Relaxed structures from a DFT study of adsorbed atomic H on the (111) surface of Pt (Fm-3m); unreconstructed, with the B step (close-packed, with a triangular microfacet), on the vicinal (332) surface with terraces 12.8 Å wide, one H per 8.3 Å of step

They can include metastable forms, forms that only their symmetry keeps from distorting, and reference structures, such as a clean host or a free molecule. Many lattices were held, and may come from another functional.

A slab (27 Pt atoms), relaxed in PBEsol with the first 13 atoms held:
27
Lattice="2.7694 0 0 0 12.9896 0 0 0 24.9" pbc="T T F"
Pt 1.385 8.266 5.522
Pt 0 10.628 5.94
Pt 1.385 0 6.357
Pt 0 2.362 6.775
Pt 1.385 4.723 7.192
Pt 0 7.085 7.61
Pt 1.385 9.447 8.027
Pt 0 11.809 8.445
Pt 1.385 1.181 8.862
Pt 0 3.543 9.28
Pt 1.385 5.904 9.697
Pt 0 8.266 10.115
Pt 1.385 10.628 10.533
Pt 0 0.018 10.918
Pt 1.385 2.416 11.345
Pt 0 4.814 11.78
Pt 1.385 7.111 12.26
Pt 0 9.454 12.603
Pt 1.385 11.814 12.98
Pt 0 1.183 13.377
Pt 1.385 3.589 13.76
Pt 0 6.063 14.465
Pt 1.385 8.372 14.768
Pt 0 10.658 15.12
Pt 1.385 12.949 15.502
Pt 0 2.232 15.892
Pt 1.385 4.51 16.193

A slab (1 H and 81 Pt atoms), relaxed in PBEsol with the first 39 atoms held:
82
Lattice="8.3082 0 0 0 12.9896 0 0 0 24.9" pbc="T T F"
Pt 1.385 8.266 5.522
Pt 4.154 8.266 5.522
Pt 6.923 8.266 5.522
Pt 0 10.628 5.94
Pt 2.769 10.628 5.94
Pt 5.539 10.628 5.94
Pt 1.385 0 6.357
Pt 4.154 0 6.357
Pt 6.923 0 6.357
Pt 0 2.362 6.775
Pt 2.769 2.362 6.775
Pt 5.539 2.362 6.775
Pt 1.385 4.723 7.192
Pt 4.154 4.723 7.192
Pt 6.923 4.723 7.192
Pt 0 7.085 7.61
Pt 2.769 7.085 7.61
Pt 5.539 7.085 7.61
Pt 1.385 9.447 8.027
Pt 4.154 9.447 8.027
Pt 6.923 9.447 8.027
Pt 0 11.809 8.445
Pt 2.769 11.809 8.445
Pt 5.539 11.809 8.445
Pt 1.385 1.181 8.862
Pt 4.154 1.181 8.862
Pt 6.923 1.181 8.862
Pt 0 3.543 9.28
Pt 2.769 3.543 9.28
Pt 5.539 3.543 9.28
Pt 1.385 5.904 9.697
Pt 4.154 5.904 9.697
Pt 6.923 5.904 9.697
Pt 0 8.266 10.115
Pt 2.769 8.266 10.115
Pt 5.539 8.266 10.115
Pt 1.385 10.628 10.533
Pt 4.154 10.628 10.533
Pt 6.923 10.628 10.533
Pt 0.002 0.017 10.923
Pt 2.767 0.017 10.923
Pt 5.539 0.018 10.911
Pt 1.385 2.414 11.347
Pt 4.154 2.416 11.343
Pt 6.924 2.416 11.343
Pt 0 4.812 11.778
Pt 2.769 4.812 11.778
Pt 5.539 4.813 11.779
Pt 1.385 7.118 12.251
Pt 4.153 7.117 12.255
Pt 6.925 7.117 12.255
Pt 0 9.462 12.611
Pt 2.77 9.462 12.611
Pt 5.539 9.457 12.603
Pt 1.385 11.808 13.003
Pt 4.151 11.811 12.986
Pt 6.926 11.811 12.986
Pt 0.005 1.178 13.382
Pt 2.765 1.178 13.382
Pt 5.539 1.18 13.366
Pt 1.385 3.59 13.759
Pt 4.152 3.586 13.757
Pt 6.925 3.586 13.757
Pt 2.772 6.055 14.453
Pt 5.539 6.057 14.452
Pt 8.305 6.055 14.453
Pt 1.385 8.351 14.755
Pt 4.157 8.365 14.768
Pt 6.921 8.365 14.768
Pt 5.539 10.657 15.129
Pt 2.794 10.633 15.174
Pt 8.284 10.633 15.174
Pt 4.166 12.961 15.5
Pt 6.911 12.961 15.5
Pt 1.385 12.967 15.558
Pt 2.771 2.24 15.893
Pt 5.539 2.244 15.891
Pt 8.306 2.24 15.893
Pt 1.385 4.517 16.193
Pt 4.155 4.518 16.193
Pt 6.923 4.518 16.193
H 1.385 11.252 16.23

A slab (1 H and 81 Pt atoms), relaxed in PBEsol with the first 39 atoms held:
82
Lattice="8.3082 0 0 0 12.9896 0 0 0 24.9" pbc="T T F"
Pt 1.385 8.266 5.522
Pt 4.154 8.266 5.522
Pt 6.923 8.266 5.522
Pt 0 10.628 5.94
Pt 2.769 10.628 5.94
Pt 5.539 10.628 5.94
Pt 1.385 0 6.357
Pt 4.154 0 6.357
Pt 6.923 0 6.357
Pt 0 2.362 6.775
Pt 2.769 2.362 6.775
Pt 5.539 2.362 6.775
Pt 1.385 4.723 7.192
Pt 4.154 4.723 7.192
Pt 6.923 4.723 7.192
Pt 0 7.085 7.61
Pt 2.769 7.085 7.61
Pt 5.539 7.085 7.61
Pt 1.385 9.447 8.027
Pt 4.154 9.447 8.027
Pt 6.923 9.447 8.027
Pt 0 11.809 8.445
Pt 2.769 11.809 8.445
Pt 5.539 11.809 8.445
Pt 1.385 1.181 8.862
Pt 4.154 1.181 8.862
Pt 6.923 1.181 8.862
Pt 0 3.543 9.28
Pt 2.769 3.543 9.28
Pt 5.539 3.543 9.28
Pt 1.385 5.904 9.697
Pt 4.154 5.904 9.697
Pt 6.923 5.904 9.697
Pt 0 8.266 10.115
Pt 2.769 8.266 10.115
Pt 5.539 8.266 10.115
Pt 1.385 10.628 10.533
Pt 4.154 10.628 10.533
Pt 6.923 10.628 10.533
Pt 0 0.017 10.925
Pt 2.769 0.021 10.918
Pt 5.54 0.021 10.918
Pt 1.385 2.415 11.346
Pt 4.154 2.417 11.341
Pt 6.923 2.415 11.346
Pt 0 4.814 11.779
Pt 2.769 4.813 11.78
Pt 5.539 4.813 11.78
Pt 1.383 7.116 12.256
Pt 4.154 7.112 12.255
Pt 6.926 7.116 12.256
Pt 0 9.465 12.614
Pt 2.769 9.457 12.6
Pt 5.539 9.457 12.6
Pt 1.381 11.814 12.993
Pt 4.154 11.818 12.975
Pt 6.927 11.814 12.993
Pt 0 1.176 13.389
Pt 2.764 1.178 13.381
Pt 5.544 1.178 13.381
Pt 1.384 3.588 13.759
Pt 4.154 3.584 13.757
Pt 6.924 3.588 13.759
Pt 0 6.061 14.459
Pt 2.769 6.058 14.455
Pt 5.539 6.058 14.455
Pt 1.389 8.365 14.767
Pt 4.154 8.363 14.768
Pt 6.919 8.365 14.767
Pt 2.783 10.648 15.114
Pt 5.525 10.648 15.114
Pt 0 10.617 15.163
Pt 4.154 12.949 15.504
Pt 1.418 12.96 15.547
Pt 6.89 12.96 15.547
Pt 2.772 2.243 15.893
Pt 5.536 2.243 15.893
Pt 0 2.253 15.893
Pt 1.39 4.521 16.193
Pt 4.154 4.519 16.193
Pt 6.918 4.521 16.193
H 0 12.014 16.33

A slab (1 H and 81 Pt atoms), relaxed in PBEsol with the first 39 atoms held:
82
Lattice="8.3082 0 0 0 12.9896 0 0 0 24.9" pbc="T T F"
Pt 1.385 8.266 5.522
Pt 4.154 8.266 5.522
Pt 6.923 8.266 5.522
Pt 0 10.628 5.94
Pt 2.769 10.628 5.94
Pt 5.539 10.628 5.94
Pt 1.385 0 6.357
Pt 4.154 0 6.357
Pt 6.923 0 6.357
Pt 0 2.362 6.775
Pt 2.769 2.362 6.775
Pt 5.539 2.362 6.775
Pt 1.385 4.723 7.192
Pt 4.154 4.723 7.192
Pt 6.923 4.723 7.192
Pt 0 7.085 7.61
Pt 2.769 7.085 7.61
Pt 5.539 7.085 7.61
Pt 1.385 9.447 8.027
Pt 4.154 9.447 8.027
Pt 6.923 9.447 8.027
Pt 0 11.809 8.445
Pt 2.769 11.809 8.445
Pt 5.539 11.809 8.445
Pt 1.385 1.181 8.862
Pt 4.154 1.181 8.862
Pt 6.923 1.181 8.862
Pt 0 3.543 9.28
Pt 2.769 3.543 9.28
Pt 5.539 3.543 9.28
Pt 1.385 5.904 9.697
Pt 4.154 5.904 9.697
Pt 6.923 5.904 9.697
Pt 0 8.266 10.115
Pt 2.769 8.266 10.115
Pt 5.539 8.266 10.115
Pt 1.385 10.628 10.533
Pt 4.154 10.628 10.533
Pt 6.923 10.628 10.533
Pt 0 0.018 10.916
Pt 2.77 0.019 10.918
Pt 5.538 0.019 10.918
Pt 1.384 2.418 11.344
Pt 4.154 2.418 11.344
Pt 6.924 2.418 11.344
Pt 0 4.819 11.782
Pt 2.769 4.815 11.779
Pt 5.539 4.815 11.779
Pt 1.385 7.116 12.267
Pt 4.154 7.114 12.257
Pt 6.923 7.116 12.267
Pt 0 9.448 12.618
Pt 2.766 9.451 12.607
Pt 5.542 9.451 12.607
Pt 1.385 11.816 12.976
Pt 4.154 11.814 12.974
Pt 6.923 11.816 12.976
Pt 0 1.184 13.376
Pt 2.77 1.186 13.374
Pt 5.539 1.186 13.374
Pt 1.385 3.589 13.761
Pt 4.154 3.588 13.761
Pt 6.923 3.589 13.761
Pt 0 6.021 14.467
Pt 2.778 6.047 14.459
Pt 5.53 6.047 14.459
Pt 1.418 8.387 14.813
Pt 4.154 8.371 14.771
Pt 6.89 8.387 14.813
Pt 0 10.681 15.115
Pt 2.775 10.67 15.118
Pt 5.533 10.67 15.118
Pt 1.387 12.954 15.504
Pt 4.154 12.953 15.503
Pt 6.921 12.954 15.504
H 0 7.512 15.593
Pt 0 2.23 15.894
Pt 2.772 2.225 15.895
Pt 5.536 2.225 15.895
Pt 1.397 4.492 16.21
Pt 4.154 4.503 16.203
Pt 6.911 4.492 16.21

A slab (1 H and 81 Pt atoms), relaxed in PBEsol with the first 39 atoms held:
82
Lattice="8.3082 0 0 0 12.9896 0 0 0 24.9" pbc="T T F"
Pt 1.385 8.266 5.522
Pt 4.154 8.266 5.522
Pt 6.923 8.266 5.522
Pt 0 10.628 5.94
Pt 2.769 10.628 5.94
Pt 5.539 10.628 5.94
Pt 1.385 0 6.357
Pt 4.154 0 6.357
Pt 6.923 0 6.357
Pt 0 2.362 6.775
Pt 2.769 2.362 6.775
Pt 5.539 2.362 6.775
Pt 1.385 4.723 7.192
Pt 4.154 4.723 7.192
Pt 6.923 4.723 7.192
Pt 0 7.085 7.61
Pt 2.769 7.085 7.61
Pt 5.539 7.085 7.61
Pt 1.385 9.447 8.027
Pt 4.154 9.447 8.027
Pt 6.923 9.447 8.027
Pt 0 11.809 8.445
Pt 2.769 11.809 8.445
Pt 5.539 11.809 8.445
Pt 1.385 1.181 8.862
Pt 4.154 1.181 8.862
Pt 6.923 1.181 8.862
Pt 0 3.543 9.28
Pt 2.769 3.543 9.28
Pt 5.539 3.543 9.28
Pt 1.385 5.904 9.697
Pt 4.154 5.904 9.697
Pt 6.923 5.904 9.697
Pt 0 8.266 10.115
Pt 2.769 8.266 10.115
Pt 5.539 8.266 10.115
Pt 1.385 10.628 10.533
Pt 4.154 10.628 10.533
Pt 6.923 10.628 10.533
Pt -0.001 0.022 10.916
Pt 2.77 0.022 10.916
Pt 5.539 0.02 10.917
Pt 1.385 2.416 11.349
Pt 4.152 2.417 11.347
Pt 6.925 2.417 11.347
Pt 0.001 4.813 11.78
Pt 2.769 4.813 11.78
Pt 5.539 4.813 11.773
Pt 1.385 7.111 12.261
Pt 4.153 7.114 12.253
Pt 6.925 7.114 12.253
Pt 0.001 9.457 12.602
Pt 2.768 9.457 12.602
Pt 5.539 9.457 12.601
Pt 1.385 11.826 12.975
Pt 4.153 11.821 12.977
Pt 6.925 11.821 12.977
Pt 0 1.193 13.392
Pt 2.769 1.193 13.392
Pt 5.539 1.185 13.376
Pt 1.385 3.582 13.77
Pt 4.15 3.585 13.762
Pt 6.928 3.585 13.762
Pt 5.539 6.058 14.435
Pt 0.002 6.06 14.463
Pt 2.768 6.06 14.463
Pt 1.385 8.369 14.77
Pt 4.153 8.368 14.765
Pt 6.924 8.368 14.765
Pt 2.772 10.653 15.112
Pt 5.539 10.65 15.115
Pt 8.305 10.653 15.112
Pt 1.385 12.934 15.496
Pt 4.157 12.939 15.503
Pt 6.921 12.939 15.503
Pt 5.539 2.227 15.897
Pt 2.802 2.207 15.956
Pt 8.276 2.207 15.956
Pt 1.385 4.529 16.197
Pt 4.173 4.523 16.185
Pt 6.904 4.523 16.185
H 1.385 2.865 16.99

A slab (1 H and 81 Pt atoms), relaxed in PBEsol with the first 39 atoms held:
82
Lattice="8.3082 0 0 0 12.9896 0 0 0 24.9" pbc="T T F"
Pt 1.385 8.266 5.522
Pt 4.154 8.266 5.522
Pt 6.923 8.266 5.522
Pt 0 10.628 5.94
Pt 2.769 10.628 5.94
Pt 5.539 10.628 5.94
Pt 1.385 0 6.357
Pt 4.154 0 6.357
Pt 6.923 0 6.357
Pt 0 2.362 6.775
Pt 2.769 2.362 6.775
Pt 5.539 2.362 6.775
Pt 1.385 4.723 7.192
Pt 4.154 4.723 7.192
Pt 6.923 4.723 7.192
Pt 0 7.085 7.61
Pt 2.769 7.085 7.61
Pt 5.539 7.085 7.61
Pt 1.385 9.447 8.027
Pt 4.154 9.447 8.027
Pt 6.923 9.447 8.027
Pt 0 11.809 8.445
Pt 2.769 11.809 8.445
Pt 5.539 11.809 8.445
Pt 1.385 1.181 8.862
Pt 4.154 1.181 8.862
Pt 6.923 1.181 8.862
Pt 0 3.543 9.28
Pt 2.769 3.543 9.28
Pt 5.539 3.543 9.28
Pt 1.385 5.904 9.697
Pt 4.154 5.904 9.697
Pt 6.923 5.904 9.697
Pt 0 8.266 10.115
Pt 2.769 8.266 10.115
Pt 5.539 8.266 10.115
Pt 1.385 10.628 10.533
Pt 4.154 10.628 10.533
Pt 6.923 10.628 10.533
Pt -0.001 0.019 10.917
Pt 2.77 0.019 10.917
Pt 5.539 0.022 10.919
Pt 1.385 2.416 11.344
Pt 4.153 2.42 11.346
Pt 6.924 2.42 11.346
Pt 0.003 4.816 11.783
Pt 2.767 4.816 11.783
Pt 5.539 4.814 11.782
Pt 1.385 7.115 12.267
Pt 4.155 7.11 12.262
Pt 6.922 7.11 12.262
Pt 0.004 9.448 12.611
Pt 2.765 9.448 12.611
Pt 5.539 9.457 12.594
Pt 1.385 11.812 12.978
Pt 4.153 11.814 12.976
Pt 6.924 11.814 12.976
Pt 2.772 1.182 13.376
Pt 5.539 1.188 13.376
Pt 8.306 1.182 13.376
Pt 1.385 3.577 13.762
Pt 4.154 3.594 13.766
Pt 6.924 3.594 13.766
Pt 2.794 6.036 14.473
Pt 8.284 6.036 14.473
Pt 5.539 6.054 14.483
Pt 1.385 8.381 14.833
Pt 4.166 8.375 14.765
Pt 6.911 8.375 14.765
Pt 2.774 10.658 15.119
Pt 5.539 10.656 15.117
Pt 8.303 10.658 15.119
Pt 1.385 12.942 15.499
Pt 4.156 12.94 15.501
Pt 6.921 12.94 15.501
H 1.385 6.808 15.607
Pt 2.773 2.216 15.9
Pt 5.539 2.21 15.899
Pt 8.305 2.216 15.9
Pt 1.385 4.469 16.216
Pt 4.167 4.481 16.218
Pt 6.911 4.481 16.218

A slab (1 H and 81 Pt atoms), relaxed in PBEsol with the first 39 atoms held:
82
Lattice="8.3082 0 0 0 12.9896 0 0 0 24.9" pbc="T T F"
Pt 1.385 8.266 5.522
Pt 4.154 8.266 5.522
Pt 6.923 8.266 5.522
Pt 0 10.628 5.94
Pt 2.769 10.628 5.94
Pt 5.539 10.628 5.94
Pt 1.385 0 6.357
Pt 4.154 0 6.357
Pt 6.923 0 6.357
Pt 0 2.362 6.775
Pt 2.769 2.362 6.775
Pt 5.539 2.362 6.775
Pt 1.385 4.723 7.192
Pt 4.154 4.723 7.192
Pt 6.923 4.723 7.192
Pt 0 7.085 7.61
Pt 2.769 7.085 7.61
Pt 5.539 7.085 7.61
Pt 1.385 9.447 8.027
Pt 4.154 9.447 8.027
Pt 6.923 9.447 8.027
Pt 0 11.809 8.445
Pt 2.769 11.809 8.445
Pt 5.539 11.809 8.445
Pt 1.385 1.181 8.862
Pt 4.154 1.181 8.862
Pt 6.923 1.181 8.862
Pt 0 3.543 9.28
Pt 2.769 3.543 9.28
Pt 5.539 3.543 9.28
Pt 1.385 5.904 9.697
Pt 4.154 5.904 9.697
Pt 6.923 5.904 9.697
Pt 0 8.266 10.115
Pt 2.769 8.266 10.115
Pt 5.539 8.266 10.115
Pt 1.385 10.628 10.533
Pt 4.154 10.628 10.533
Pt 6.923 10.628 10.533
Pt 0 0.023 10.919
Pt 2.77 0.021 10.918
Pt 5.539 0.021 10.918
Pt 1.383 2.416 11.347
Pt 4.154 2.418 11.343
Pt 6.925 2.416 11.347
Pt 0 4.81 11.783
Pt 2.768 4.812 11.778
Pt 5.54 4.812 11.778
Pt 1.385 7.112 12.256
Pt 4.154 7.112 12.254
Pt 6.923 7.112 12.256
Pt 0 9.456 12.601
Pt 2.769 9.456 12.601
Pt 5.539 9.456 12.601
Pt 1.382 11.823 12.978
Pt 4.154 11.817 12.977
Pt 6.926 11.823 12.978
Pt 0 1.2 13.397
Pt 2.77 1.188 13.376
Pt 5.539 1.188 13.376
Pt 1.384 3.589 13.774
Pt 4.154 3.589 13.757
Pt 6.924 3.589 13.774
Pt 0 6.043 14.453
Pt 2.766 6.053 14.455
Pt 5.543 6.053 14.455
Pt 1.383 8.363 14.766
Pt 4.154 8.363 14.762
Pt 6.926 8.363 14.766
Pt 0 10.652 15.111
Pt 2.768 10.651 15.11
Pt 5.541 10.651 15.11
Pt 1.387 12.942 15.503
Pt 4.154 12.935 15.501
Pt 6.922 12.942 15.503
Pt 0 2.203 15.943
Pt 2.783 2.214 15.896
Pt 5.525 2.214 15.896
Pt 1.436 4.527 16.224
Pt 4.154 4.505 16.193
Pt 6.872 4.527 16.224
H 0 3.746 17.073

A slab (1 H and 81 Pt atoms), relaxed in PBEsol with the first 39 atoms held:
82
Lattice="8.3082 0 0 0 12.9896 0 0 0 24.9" pbc="T T F"
Pt 1.385 8.266 5.522
Pt 4.154 8.266 5.522
Pt 6.923 8.266 5.522
Pt 0 10.628 5.94
Pt 2.769 10.628 5.94
Pt 5.539 10.628 5.94
Pt 1.385 0 6.357
Pt 4.154 0 6.357
Pt 6.923 0 6.357
Pt 0 2.362 6.775
Pt 2.769 2.362 6.775
Pt 5.539 2.362 6.775
Pt 1.385 4.723 7.192
Pt 4.154 4.723 7.192
Pt 6.923 4.723 7.192
Pt 0 7.085 7.61
Pt 2.769 7.085 7.61
Pt 5.539 7.085 7.61
Pt 1.385 9.447 8.027
Pt 4.154 9.447 8.027
Pt 6.923 9.447 8.027
Pt 0 11.809 8.445
Pt 2.769 11.809 8.445
Pt 5.539 11.809 8.445
Pt 1.385 1.181 8.862
Pt 4.154 1.181 8.862
Pt 6.923 1.181 8.862
Pt 0 3.543 9.28
Pt 2.769 3.543 9.28
Pt 5.539 3.543 9.28
Pt 1.385 5.904 9.697
Pt 4.154 5.904 9.697
Pt 6.923 5.904 9.697
Pt 0 8.266 10.115
Pt 2.769 8.266 10.115
Pt 5.539 8.266 10.115
Pt 1.385 10.628 10.533
Pt 4.154 10.628 10.533
Pt 6.923 10.628 10.533
Pt 0 0.021 10.916
Pt 2.77 0.021 10.916
Pt 5.539 0.023 10.918
Pt 1.385 2.417 11.344
Pt 4.154 2.421 11.347
Pt 6.924 2.421 11.347
Pt 0.002 4.816 11.785
Pt 2.767 4.816 11.785
Pt 5.539 4.817 11.783
Pt 1.385 7.119 12.255
Pt 4.153 7.113 12.267
Pt 6.924 7.113 12.267
Pt 0 9.458 12.604
Pt 2.769 9.458 12.604
Pt 5.539 9.46 12.598
Pt 1.385 11.819 12.978
Pt 4.154 11.819 12.977
Pt 6.923 11.819 12.977
Pt 2.772 1.185 13.378
Pt 5.539 1.189 13.377
Pt 8.306 1.185 13.378
Pt 1.385 3.582 13.762
Pt 4.155 3.594 13.764
Pt 6.923 3.594 13.764
Pt 2.798 6.075 14.468
Pt 5.539 6.07 14.481
Pt 8.28 6.075 14.468
Pt 1.385 8.396 14.778
Pt 4.164 8.391 14.773
Pt 6.914 8.391 14.773
Pt 2.771 10.667 15.118
Pt 5.539 10.665 15.123
Pt 8.307 10.667 15.118
Pt 4.158 12.943 15.502
Pt 6.919 12.943 15.502
Pt 1.385 12.952 15.502
H 1.385 6.235 15.77
Pt 2.774 2.226 15.896
Pt 5.539 2.217 15.9
Pt 8.304 2.226 15.896
Pt 1.385 4.485 16.216
Pt 4.173 4.489 16.207
Pt 6.904 4.489 16.207

A slab (1 H and 81 Pt atoms), relaxed in PBEsol with the first 39 atoms held:
82
Lattice="8.3082 0 0 0 12.9896 0 0 0 24.9" pbc="T T F"
Pt 1.385 8.266 5.522
Pt 4.154 8.266 5.522
Pt 6.923 8.266 5.522
Pt 0 10.628 5.94
Pt 2.769 10.628 5.94
Pt 5.539 10.628 5.94
Pt 1.385 0 6.357
Pt 4.154 0 6.357
Pt 6.923 0 6.357
Pt 0 2.362 6.775
Pt 2.769 2.362 6.775
Pt 5.539 2.362 6.775
Pt 1.385 4.723 7.192
Pt 4.154 4.723 7.192
Pt 6.923 4.723 7.192
Pt 0 7.085 7.61
Pt 2.769 7.085 7.61
Pt 5.539 7.085 7.61
Pt 1.385 9.447 8.027
Pt 4.154 9.447 8.027
Pt 6.923 9.447 8.027
Pt 0 11.809 8.445
Pt 2.769 11.809 8.445
Pt 5.539 11.809 8.445
Pt 1.385 1.181 8.862
Pt 4.154 1.181 8.862
Pt 6.923 1.181 8.862
Pt 0 3.543 9.28
Pt 2.769 3.543 9.28
Pt 5.539 3.543 9.28
Pt 1.385 5.904 9.697
Pt 4.154 5.904 9.697
Pt 6.923 5.904 9.697
Pt 0 8.266 10.115
Pt 2.769 8.266 10.115
Pt 5.539 8.266 10.115
Pt 1.385 10.628 10.533
Pt 4.154 10.628 10.533
Pt 6.923 10.628 10.533
Pt 0 0.021 10.917
Pt 2.769 0.022 10.917
Pt 5.539 0.022 10.917
Pt 1.385 2.418 11.345
Pt 4.154 2.418 11.346
Pt 6.923 2.418 11.345
Pt 0 4.813 11.786
Pt 2.768 4.814 11.781
Pt 5.54 4.814 11.781
Pt 1.383 7.115 12.26
Pt 4.154 7.117 12.252
Pt 6.925 7.115 12.26
Pt 0 9.46 12.603
Pt 2.77 9.461 12.598
Pt 5.538 9.461 12.598
Pt 1.384 11.821 12.977
Pt 4.154 11.821 12.974
Pt 6.924 11.821 12.977
Pt 0 1.19 13.377
Pt 2.769 1.187 13.379
Pt 5.539 1.187 13.379
Pt 1.388 3.593 13.769
Pt 4.154 3.589 13.758
Pt 6.92 3.593 13.769
Pt 0 6.08 14.453
Pt 2.781 6.07 14.454
Pt 5.527 6.07 14.454
Pt 1.393 8.387 14.766
Pt 4.154 8.381 14.767
Pt 6.915 8.387 14.766
Pt 0 10.664 15.117
Pt 2.767 10.665 15.116
Pt 5.541 10.665 15.116
Pt 4.154 12.937 15.495
Pt 1.385 12.951 15.502
Pt 6.923 12.951 15.502
Pt 0 2.238 15.891
Pt 2.772 2.222 15.902
Pt 5.536 2.222 15.902
Pt 1.434 4.504 16.229
Pt 4.154 4.501 16.192
Pt 6.874 4.504 16.229
H 0 5.643 16.318

A slab (1 H and 81 Pt atoms), relaxed in PBEsol with the first 39 atoms held:
82
Lattice="8.3082 0 0 0 12.9896 0 0 0 24.9" pbc="T T F"
Pt 1.385 8.266 5.522
Pt 4.154 8.266 5.522
Pt 6.923 8.266 5.522
Pt 0 10.628 5.94
Pt 2.769 10.628 5.94
Pt 5.539 10.628 5.94
Pt 1.385 0 6.357
Pt 4.154 0 6.357
Pt 6.923 0 6.357
Pt 0 2.362 6.775
Pt 2.769 2.362 6.775
Pt 5.539 2.362 6.775
Pt 1.385 4.723 7.192
Pt 4.154 4.723 7.192
Pt 6.923 4.723 7.192
Pt 0 7.085 7.61
Pt 2.769 7.085 7.61
Pt 5.539 7.085 7.61
Pt 1.385 9.447 8.027
Pt 4.154 9.447 8.027
Pt 6.923 9.447 8.027
Pt 0 11.809 8.445
Pt 2.769 11.809 8.445
Pt 5.539 11.809 8.445
Pt 1.385 1.181 8.862
Pt 4.154 1.181 8.862
Pt 6.923 1.181 8.862
Pt 0 3.543 9.28
Pt 2.769 3.543 9.28
Pt 5.539 3.543 9.28
Pt 1.385 5.904 9.697
Pt 4.154 5.904 9.697
Pt 6.923 5.904 9.697
Pt 0 8.266 10.115
Pt 2.769 8.266 10.115
Pt 5.539 8.266 10.115
Pt 1.385 10.628 10.533
Pt 4.154 10.628 10.533
Pt 6.923 10.628 10.533
Pt 2.77 0.014 10.92
Pt 5.539 0.018 10.909
Pt 8.307 0.014 10.92
Pt 1.385 2.414 11.345
Pt 4.154 2.414 11.346
Pt 6.923 2.414 11.346
Pt 0 4.813 11.779
Pt 2.769 4.813 11.779
Pt 5.539 4.814 11.779
Pt 1.385 7.119 12.254
Pt 4.152 7.115 12.256
Pt 6.925 7.115 12.256
Pt -0.001 9.461 12.612
Pt 2.77 9.461 12.612
Pt 5.539 9.456 12.602
Pt 1.385 11.801 12.998
Pt 4.148 11.805 12.994
Pt 6.929 11.805 12.994
Pt 0 1.18 13.374
Pt 2.77 1.18 13.374
Pt 5.539 1.175 13.369
Pt 1.385 3.587 13.758
Pt 4.155 3.589 13.758
Pt 6.923 3.589 13.758
Pt 2.773 6.058 14.457
Pt 5.539 6.055 14.454
Pt 8.305 6.058 14.457
Pt 1.385 8.346 14.756
Pt 4.161 8.365 14.767
Pt 6.917 8.365 14.767
Pt 5.539 10.656 15.129
Pt 2.786 10.652 15.197
Pt 8.291 10.652 15.197
Pt 1.385 12.98 15.498
Pt 4.161 12.959 15.502
Pt 6.916 12.959 15.502
Pt 2.774 2.241 15.892
Pt 5.539 2.242 15.891
Pt 8.304 2.241 15.892
Pt 1.385 4.515 16.192
Pt 4.154 4.515 16.196
Pt 6.924 4.515 16.196
H 1.385 10.445 16.238

A slab (1 H and 81 Pt atoms), relaxed in PBEsol with the first 39 atoms held:
82
Lattice="8.3082 0 0 0 12.9896 0 0 0 24.9" pbc="T T F"
Pt 1.385 8.266 5.522
Pt 4.154 8.266 5.522
Pt 6.923 8.266 5.522
Pt 0 10.628 5.94
Pt 2.769 10.628 5.94
Pt 5.539 10.628 5.94
Pt 1.385 0 6.357
Pt 4.154 0 6.357
Pt 6.923 0 6.357
Pt 0 2.362 6.775
Pt 2.769 2.362 6.775
Pt 5.539 2.362 6.775
Pt 1.385 4.723 7.192
Pt 4.154 4.723 7.192
Pt 6.923 4.723 7.192
Pt 0 7.085 7.61
Pt 2.769 7.085 7.61
Pt 5.539 7.085 7.61
Pt 1.385 9.447 8.027
Pt 4.154 9.447 8.027
Pt 6.923 9.447 8.027
Pt 0 11.809 8.445
Pt 2.769 11.809 8.445
Pt 5.539 11.809 8.445
Pt 1.385 1.181 8.862
Pt 4.154 1.181 8.862
Pt 6.923 1.181 8.862
Pt 0 3.543 9.28
Pt 2.769 3.543 9.28
Pt 5.539 3.543 9.28
Pt 1.385 5.904 9.697
Pt 4.154 5.904 9.697
Pt 6.923 5.904 9.697
Pt 0 8.266 10.115
Pt 2.769 8.266 10.115
Pt 5.539 8.266 10.115
Pt 1.385 10.628 10.533
Pt 4.154 10.628 10.533
Pt 6.923 10.628 10.533
Pt 0 0.01 10.931
Pt 2.769 0.018 10.909
Pt 5.539 0.018 10.909
Pt 1.383 2.414 11.345
Pt 4.154 2.411 11.345
Pt 6.925 2.414 11.345
Pt 0 4.816 11.78
Pt 2.769 4.813 11.779
Pt 5.539 4.813 11.779
Pt 1.381 7.121 12.256
Pt 4.154 7.113 12.256
Pt 6.927 7.121 12.256
Pt 0 9.468 12.63
Pt 2.769 9.457 12.605
Pt 5.539 9.457 12.605
Pt 1.377 11.803 13.001
Pt 4.154 11.814 12.975
Pt 6.931 11.803 13.001
Pt 0 1.179 13.383
Pt 2.765 1.173 13.37
Pt 5.543 1.173 13.37
Pt 1.384 3.586 13.757
Pt 4.154 3.584 13.756
Pt 6.924 3.586 13.757
Pt 0 6.062 14.46
Pt 2.771 6.059 14.455
Pt 5.537 6.059 14.455
Pt 1.391 8.364 14.769
Pt 4.154 8.37 14.769
Pt 6.917 8.364 14.769
Pt 2.775 10.658 15.123
Pt 5.533 10.658 15.123
Pt 0 10.634 15.239
Pt 1.39 12.955 15.509
Pt 4.154 12.952 15.5
Pt 6.919 12.955 15.509
Pt 0 2.235 15.892
Pt 2.77 2.237 15.886
Pt 5.538 2.237 15.886
Pt 1.385 4.514 16.188
Pt 4.154 4.512 16.189
Pt 6.923 4.514 16.188
H 0 10.391 16.774
